Relaxed structures from a DFT study of an N vacancy near the interface of SiO2 on Si3N4

They can include metastable forms and reference structures, such as a clean host or a free molecule. Learned potentials proposed many of the starting structures, and made any amorphous part.

A periodic cell (H22N161O150Si194, charge -2, net moment 1 μB), relaxed in HSE06:
527
Lattice="11.3 11.3 0 -11.3 11.3 0 0.0291 0.0511 25.4063" pbc="T T T"
Si 1.043 19.233 0
O -4.99 10.14 0.14
O 6.296 10.143 0.152
Si -4.433 8.618 0.251
Si 6.871 8.627 0.252
Si -8.078 9.719 0.317
Si 3.218 9.729 0.323
O -0.806 10.583 0.329
O 10.51 10.589 0.32
O -2.288 5.9 0.356
N 1.789 6.473 0.353
N -0.582 7.865 0.439
O -2.286 17.213 0.374
N 1.79 17.765 0.368
N -0.582 19.169 0.451
Si -1.673 2.247 0.7
Si -1.664 13.559 0.703
O 5.005 5.92 0.774
N -7.099 8.36 0.822
N 4.193 8.362 0.805
O 5.009 17.205 0.793
O -0.216 2.938 0.925
N 1.678 9.265 0.892
O -0.211 14.249 0.942
N 1.686 20.558 0.889
Si 1.162 2.027 1.043
N -7.511 11.138 1.086
N 3.776 11.142 1.105
Si 1.156 13.323 1.07
Si -5.16 16.105 1.085
Si 6.139 16.079 1.092
N -2.996 3.093 1.314
Si 3.488 3.844 1.321
Si -5.781 10.912 1.284
Si 5.507 10.9 1.308
N -2.991 14.407 1.305
Si 3.484 15.127 1.346
Si -1.292 6.61 1.417
Si -1.294 17.925 1.444
N -5.025 12.344 1.61
N 6.275 12.322 1.647
O 2.557 13.838 1.686
O -8.735 13.853 1.657
N -6.203 14.819 1.715
N 5.094 14.8 1.733
N -4.669 7.957 1.832
N 6.632 7.956 1.827
N -2.037 12.175 1.824
N 9.27 12.166 1.821
Si -0.681 11.13 1.889
Si 10.636 11.133 1.884
N -0.1 5.499 2.007
Si 1.517 6.131 1.976
N -0.1 16.81 2.026
Si 1.522 17.427 1.993
Si -3.522 12.907 2.08
Si 7.781 12.89 2.103
N 0.708 0.875 2.185
N 0.673 12.182 2.22
N 2.725 4.973 2.334
N -4.181 5.277 2.433
Si -6.259 8.417 2.387
Si 5.032 8.396 2.372
N 2.713 16.254 2.353
N -4.187 16.588 2.434
Si 1.3 9.187 2.59
Si 1.316 20.49 2.59
Si 5.52 13.442 2.746
Si -5.778 13.46 2.716
Si -3.261 3.889 2.83
N 5.188 10.03 2.807
N -6.079 10.059 2.798
Si -3.264 15.202 2.819
N -0.299 21.079 2.848
N -2.151 7.109 2.896
N -0.323 9.771 2.855
Si -7.532 11.02 2.885
Si 3.752 11.009 2.907
N -2.151 18.41 2.927
Si -3.905 6.915 2.962
H -1.035 9.057 2.955
Si -3.905 18.227 2.978
H -1.021 20.393 3.029
N 1.454 7.535 3.085
N 1.479 18.839 3.095
H 3.641 6.809 3.401
N -4.226 13.849 3.412
N 7.074 13.848 3.422
Si -0.323 4.606 3.468
N -8.891 10.173 3.513
N 2.375 10.172 3.531
Si -0.329 15.926 3.487
H 3.594 18.23 3.482
N 4.397 7.427 3.644
N -6.98 12.567 3.624
N 4.293 12.559 3.638
N 0.888 3.42 3.714
N -6.894 7.487 3.693
N 0.864 14.719 3.749
Si 0.744 1.687 3.804
N -1.807 3.841 3.763
Si 2.385 4.236 3.841
Si 0.697 12.989 3.841
N -1.821 15.157 3.763
Si 2.375 15.524 3.866
H -1.511 1.927 4.102
H -1.57 13.212 4.141
N -0.79 1.288 4.397
Si -1.654 6.709 4.536
N -0.852 12.576 4.451
N -0.155 5.975 4.647
N -4.484 7.378 4.577
N 6.798 7.376 4.585
Si -1.654 18.029 4.588
N 2.405 5.654 4.732
Si 1.322 6.894 4.732
N 2.409 16.952 4.743
N -0.145 17.296 4.662
Si 1.34 18.209 4.746
N -9.317 12.427 4.879
N 1.945 12.427 4.906
N 3.421 3.512 4.985
N 3.423 14.803 5.006
N -2.876 5.554 5.096
Si 5.206 7.158 5.136
Si -9.388 10.706 5.106
Si 1.86 10.706 5.113
Si 3.519 13.134 5.129
Si -7.768 13.153 5.103
N -2.891 16.87 5.135
Si -6.064 7.193 5.168
H 7.451 13.724 5.201
H -3.907 13.773 5.22
Si -2.279 4.025 5.497
Si -2.299 15.341 5.48
N 0.358 21.677 5.646
N 0.29 10.41 5.68
Si 10.282 11.552 5.675
N -2.045 7.779 5.84
Si -1.036 11.611 5.794
Si -3.523 6.844 5.92
N 8.951 10.568 5.895
N -2.026 19.057 5.908
Si 3.273 4.959 5.976
N 4.839 5.621 6.016
N -3.259 14.019 5.974
N 8.084 13.996 5.958
Si 3.311 16.272 5.97
N 4.867 16.955 6.018
Si -3.529 18.191 5.953
N 1.794 7.659 6.223
Si 7.203 10.822 6.236
N 1.863 18.986 6.226
N -8.223 10.136 6.252
N 2.983 10.119 6.289
N -2.401 10.685 6.284
H -0.465 16.301 6.378
H -0.549 5.092 6.501
N 4.959 8.225 6.493
H -5.752 10.656 6.47
N -6.241 8.265 6.557
H 5.377 10.518 6.648
N -1.208 4.367 6.749
N -7.124 12.828 6.679
N 4.128 12.789 6.706
N -1.132 15.592 6.659
Si -7.946 8.516 6.814
Si 3.282 8.486 6.791
Si -2.019 9.084 6.895
Si 9.17 9.179 6.863
Si -7.033 11.13 6.988
Si 4.132 11.114 7.111
N -0.704 0.767 7.254
N 7.48 9.246 7.335
N -0.576 12.148 7.328
Si 0.278 21.923 7.346
N 2.209 5.111 7.369
N -4.305 6.547 7.388
Si 0.343 10.631 7.394
N 2.289 16.455 7.379
Si 5.799 16.541 7.431
Si -5.532 16.561 7.434
N -4.354 17.856 7.395
Si 7.472 13.704 7.544
Si -3.853 13.787 7.566
N 6.072 14.83 7.62
N -3.618 9.155 7.738
N -5.258 14.832 7.667
Si 1.783 6.742 7.755
Si -4.978 8.12 7.85
Si 6.244 8.163 7.76
Si -3.346 10.891 7.757
N 6.773 12.156 7.838
Si 1.835 18.079 7.753
N -4.527 12.168 7.935
N -0.559 9.275 7.956
N -0.668 20.622 7.972
N -9.792 11.519 8.144
Si -6.654 13.845 8.099
Si 4.738 13.795 8.1
N 1.613 11.494 8.178
Si -1.041 15.083 8.249
N 0.48 3.085 8.337
Si -1.136 3.777 8.323
N 3.12 7.652 8.322
N 0.596 14.449 8.277
N 3.173 18.975 8.336
Si 0.525 12.788 8.427
Si 0.289 1.416 8.45
N -2.423 2.666 8.534
N -2.38 14.012 8.507
Si 1.87 3.992 8.633
Si 1.986 15.338 8.634
N -7.142 10.865 8.709
N 4.861 5.518 8.841
N 4.167 10.85 8.814
N 0.528 6.915 8.944
N -8.081 14.364 8.871
N 3.298 14.364 8.882
N 4.919 16.832 8.852
N 0.57 18.261 8.924
N -2.441 11.159 9.191
Si 5.777 11.648 9.175
Si -5.682 11.675 9.247
Si 0.211 8.579 9.307
Si 0.186 19.919 9.269
Si 4.287 7.008 9.421
N 5.607 8.136 9.413
Si -8.795 11.002 9.411
Si 4.309 18.299 9.442
N -5.681 8.143 9.462
Si 2.568 10.965 9.493
Si -1.906 12.756 9.581
N -1.069 16.146 9.59
H -6.076 16.256 9.6
H 5.296 16.269 9.606
N -1.164 4.857 9.669
N 5.123 13.113 9.721
N -6.244 13.162 9.724
N 1.657 20.844 9.835
N 1.655 9.53 9.877
Si 9.121 12.949 9.921
N -0.414 1.125 10.001
N -0.233 12.567 9.977
N 1.717 16.139 10.149
H -1.936 16.177 10.103
N 1.673 4.808 10.16
Si 0.199 5.709 10.22
N 6.59 10.592 10.174
Si 0.252 17.047 10.188
N -4.858 10.653 10.297
Si 8.347 10.808 10.315
H -1.739 4.432 10.403
Si -7.796 13.584 10.413
Si 3.596 13.572 10.413
Si -3.272 11.187 10.674
N -8.97 12.302 10.655
N 2.376 12.31 10.7
Si -5.436 9.135 10.839
Si 5.917 9.16 10.773
N -0.427 8.661 10.898
N -0.409 19.97 10.871
N 3.841 6.495 11.013
N -2.879 12.882 10.975
N 3.873 17.786 11.035
H -2.513 18.314 11.045
H -2.529 7.007 11.085
Si 2.904 5.022 11.329
N 8.61 13.749 11.265
Si 2.93 16.316 11.339
Si 0.542 0.841 11.379
Si 0.641 12.168 11.373
Si 1.159 20.505 11.437
Si 1.137 9.203 11.468
N -7.647 14.781 11.701
N 3.666 14.774 11.706
Si -1.335 18.839 11.75
Si -1.346 7.512 11.783
N -0.136 17.552 11.829
N -0.131 6.249 11.862
O -4.251 8.752 11.919
O 7.095 8.825 11.896
N -6.824 9.163 11.912
N 4.51 9.171 11.865
N 8.689 10.998 12.08
N -2.603 10.767 12.226
Si -7.543 7.634 12.309
Si 3.77 7.656 12.28
N -10.369 10.651 12.272
N 0.911 10.673 12.273
N 2.04 8.032 12.405
N 2.034 19.311 12.376
Si -2.228 12.478 12.482
Si 9.021 12.704 12.46
N -0.469 1.583 12.635
N -0.526 12.902 12.593
O 2.236 5.423 12.77
O 2.229 16.719 12.764
Si 1.163 6.622 12.933
Si 7.476 10.117 12.871
O -5.689 16.055 12.908
O 5.581 16.068 12.931
Si 1.151 17.92 12.916
Si -3.862 9.944 12.996
N -5.214 11.063 13.031
N 6.062 11.142 12.981
Si -6.774 14.856 13.231
Si 4.51 14.86 13.247
N -1.694 8.169 13.331
Si -6.689 10.239 13.302
Si 4.64 10.249 13.257
N -1.668 19.516 13.282
H -1.143 20.374 13.415
H -1.118 8.98 13.521
O -8.03 11.123 13.489
O 3.262 11.082 13.482
O -5.895 13.556 13.569
O 5.388 13.591 13.634
N 4.649 7.059 13.724
O -3.271 12.949 13.661
N -6.651 7.066 13.757
Si -9.593 10.744 13.774
Si 1.703 10.744 13.773
O 8.04 12.914 13.788
O -3.858 18.129 13.844
Si -5.299 5.976 13.912
O -3.855 6.773 13.913
Si -4.802 12.456 13.939
Si -5.28 17.296 13.869
Si 6.492 12.488 13.957
Si 0.163 1.875 14.137
Si 0.109 13.187 14.126
O 1.228 3.084 14.213
O 1.127 14.428 14.224
Si -2.905 19.342 14.446
O 0.853 6.89 14.518
Si -2.891 7.958 14.526
N 7.61 9.567 14.549
O 0.853 18.187 14.504
O 3.629 3.761 14.618
N -3.729 9.46 14.65
O 0.975 11.904 14.597
O 3.561 15.073 14.602
O 1.47 9.451 14.685
O -10.318 11.864 14.651
O 1.562 20.723 14.666
N 4.885 9.552 14.845
N -6.452 9.557 14.897
O -0.986 2.188 15.215
Si -6.781 7.928 15.245
Si 4.532 7.939 15.203
O -1.071 13.4 15.187
O -5.111 5.173 15.321
O -5.051 16.492 15.273
Si 2.276 3.309 15.424
Si 1.539 8.04 15.446
Si 2.22 14.632 15.415
Si 1.546 19.326 15.445
O -4.917 11.85 15.458
O 6.32 11.864 15.464
Si -5.017 10.211 15.616
Si 6.308 10.229 15.565
O 3.065 7.677 15.808
O 3.058 18.928 15.847
O -2.243 19.114 15.914
O -2.189 7.782 15.972
O -5.664 7.412 16.335
O 5.631 7.407 16.302
O -8.839 13.204 16.272
O 2.407 13.224 16.255
O 1.554 4.386 16.463
O 1.518 15.711 16.46
Si -4.964 5.981 16.705
Si -4.952 17.288 16.668
Si -1.022 2.006 16.8
O -0.791 5.804 16.832
Si -1.067 13.298 16.786
O -0.801 17.159 16.806
O 0.844 8.244 16.887
O 0.831 19.562 16.87
Si -1.996 6.798 17.233
O -5.133 9.987 17.234
O 6.194 9.972 17.189
O -2.543 12.839 17.183
O 8.786 12.868 17.165
Si -2.017 18.151 17.185
O 0.114 0.978 17.291
O -3.471 6.106 17.329
O 0.093 12.311 17.299
O -3.474 17.43 17.319
Si 0.23 4.682 17.395
Si -9.582 12.21 17.371
Si 1.699 12.226 17.37
Si 0.181 16.006 17.369
O -9.305 10.587 17.488
O 1.959 10.6 17.479
O -0.766 14.714 17.455
O -0.689 3.379 17.552
O -5.806 16.417 17.688
O 5.492 16.435 17.752
Si 1.224 9.27 18.092
Si 1.237 20.566 18.087
O -6.597 14.102 18.376
O 4.713 14.1 18.389
Si 8.001 13.093 18.542
Si -5.45 10.777 18.615
Si 5.87 10.77 18.565
Si -3.316 13.094 18.563
O -4.009 14.557 18.598
O 7.302 14.555 18.606
O -1.651 18.865 18.612
O -1.637 7.515 18.659
O -0.206 9.703 18.729
O 4.415 11.467 18.73
O -4.448 12.005 18.733
O 6.866 12.002 18.686
O -9.015 12.873 18.744
O 2.295 12.872 18.733
Si -5.481 15.227 18.71
Si 5.829 15.219 18.74
O -0.18 21.018 18.738
O -6.899 11.473 18.767
O 0.607 5.125 18.891
O 0.544 16.383 18.886
Si 3.859 12.939 19.125
Si -7.452 12.954 19.132
O 2.101 8.433 19.201
O 2.106 19.704 19.186
Si -1.315 8.848 19.543
Si -1.312 20.171 19.527
O -2.243 12.811 19.73
O 9.067 12.793 19.712
O -2.732 9.577 19.784
O 8.581 9.613 19.772
O -5.255 9.836 19.927
O 6.058 9.839 19.89
O -5.551 15.968 20.138
O 3.845 6.599 20.21
O 5.758 15.934 20.181
O 3.838 17.866 20.207
Si 0.751 4.988 20.488
Si 2.509 7.497 20.479
Si 0.729 16.262 20.48
Si 2.503 18.769 20.468
O 1.858 3.832 20.711
O -7.354 13.427 20.672
O 3.93 13.4 20.673
O 1.841 15.108 20.7
Si 7.374 9.855 20.838
O 1.324 6.457 20.92
Si -3.927 9.839 20.86
O 1.311 17.732 20.895
O -0.698 20.047 21.04
Si 4.853 5.639 21.064
O -0.688 8.751 21.05
Si 4.839 16.913 21.078
Si 8.973 12.289 21.244
O -0.633 4.555 21.275
Si -2.331 12.291 21.258
O -0.644 15.836 21.286
Si 3.15 3.263 21.497
O -3.632 11.321 21.502
O 7.659 11.336 21.488
Si 3.129 14.537 21.494
O -1.064 11.36 21.621
O 10.231 11.353 21.628
O 2.874 8.472 21.73
O 2.861 19.74 21.725
O 4.016 4.559 21.94
O 3.989 15.836 21.944
O -2.325 2.411 22.025
O -5.518 6.536 21.984
O 5.811 6.545 21.97
O -4.038 8.705 22.011
O 7.27 8.721 21.993
Si -0.464 9.955 22.145
O -2.336 13.704 22.053
Si -0.468 21.243 22.142
Si -1.248 3.56 22.445
O 1.111 10.266 22.379
O 1.11 21.544 22.375
Si -1.256 14.854 22.466
O -8.627 13.785 22.803
O 2.65 13.763 22.803
Si -4.497 7.399 22.881
Si 6.821 7.417 22.873
O -0.002 2.697 22.979
Si 2.183 9.214 22.98
O -0.014 13.989 23.006
Si 2.178 20.488 22.976
O -3.22 6.477 23.276
O -3.201 17.801 23.283
O -1.173 9.454 23.502
O -1.169 20.739 23.502
Si 1.416 2.957 23.669
O -1.967 4.337 23.673
O 1.457 4.635 23.739
Si 1.409 14.243 23.689
O -1.967 15.646 23.687
O 1.272 8.153 23.806
O 1.457 15.919 23.757
O 1.271 19.432 23.811
O 3.672 6.555 24.007
O 3.672 17.837 24.028
O -8.086 9.811 24.068
O 3.21 9.839 24.075
Si -2.967 5.357 24.436
N -5.192 7.78 24.398
N 6.115 7.796 24.386
Si -2.958 16.68 24.446
Si 2.538 5.516 24.586
Si 2.536 16.8 24.606
H -1.764 13.138 24.734
H 9.518 13.136 24.727
O 1.513 1.9 24.888
O 1.507 13.189 24.914
O -4.37 4.749 25.022
O -4.364 16.071 25.02
Si 4.711 7.17 25.128
Si -1.344 9.262 25.095
Si -1.337 20.566 25.099
O 3.352 4.246 25.179
Si -6.591 7.154 25.151
O 3.347 15.53 25.203
O -2.862 8.875 25.349
Si 1.073 7.994 25.398
O 8.44 8.896 25.353
